Relaxed structures: Mo0.25W0.75S2 on MoSTe

In the stack, the two sheets are strained by up to about 3% to share a cell.

The stack (Mo17S45Te13W12), relaxed in r2SCAN+rVV10:
87
Lattice="12.3982 0 0 -6.1991 10.7372 0 0 0 24.1489" pbc="T T F"
S 7.152 0.276 7.028
S 3.815 1.1 7.026
S 0.476 1.926 7.027
S 9.537 2.753 7.026
S 6.199 3.578 7.029
S 2.862 4.404 7.027
S -0.478 5.232 7.027
S 8.582 6.056 7.028
S 5.245 6.883 7.027
S 1.907 7.708 7.028
S -1.43 8.535 7.028
S -4.769 9.36 7.027
S 4.291 10.186 7.027
Mo 9.058 0.827 8.47
Mo 5.722 1.652 8.471
Mo 2.386 2.477 8.469
Mo -0.954 3.305 8.469
Mo 8.105 4.131 8.47
Mo 4.769 4.955 8.47
Mo 1.432 5.782 8.47
Mo -1.908 6.608 8.471
Mo 7.151 7.431 8.469
Mo 3.813 8.258 8.47
Mo 0.476 9.085 8.472
Mo -2.861 9.909 8.47
Mo 6.198 10.736 8.469
Te 7.15 0.277 10.33
Te 3.816 1.096 10.327
Te 0.478 1.927 10.321
Te 9.536 2.759 10.326
Te 6.199 3.58 10.331
Te 2.866 4.403 10.328
Te -0.473 5.233 10.327
Te 8.582 6.057 10.33
Te 5.243 6.881 10.33
Te 1.907 7.709 10.331
Te -1.431 8.532 10.331
Te -4.772 9.355 10.326
Te 4.286 10.188 10.325
S 0.308 1.96 14.011
S 3.407 1.964 14.005
S 6.509 1.959 13.996
S 9.609 1.954 14.006
S -1.244 4.641 14.002
S 1.854 4.645 14.001
S 4.958 4.645 13.995
S 8.058 4.641 13.996
S -2.789 7.33 13.996
S 0.308 7.328 13.998
S 3.41 7.329 13.997
S 6.513 7.33 13.999
S -4.337 10.017 14.005
S -1.239 10.015 13.997
S 1.862 10.01 13.998
S 4.964 10.012 14.006
Mo 0.312 0.17 15.593
W 3.411 0.167 15.59
Mo 6.51 0.17 15.586
W 9.609 0.163 15.591
W -1.237 2.856 15.593
W 1.855 2.858 15.592
W 4.964 2.858 15.587
W 8.054 2.856 15.587
Mo -2.791 5.539 15.587
W 0.308 5.534 15.589
Mo 3.409 5.539 15.586
W 6.51 5.534 15.585
W -4.333 8.226 15.588
W -1.244 8.226 15.586
W 1.865 8.224 15.586
W 4.957 8.224 15.588
S 0.311 1.96 17.18
S 3.412 1.961 17.175
S 6.51 1.96 17.175
S 9.608 1.959 17.176
S -1.24 4.645 17.177
S 1.86 4.646 17.177
S 4.961 4.645 17.174
S 8.059 4.644 17.175
S -2.788 7.329 17.175
S 0.311 7.329 17.173
S 3.411 7.328 17.175
S 6.511 7.328 17.174
S -4.337 10.012 17.178
S -1.238 10.013 17.175
S 1.86 10.012 17.176
S 4.96 10.011 17.178
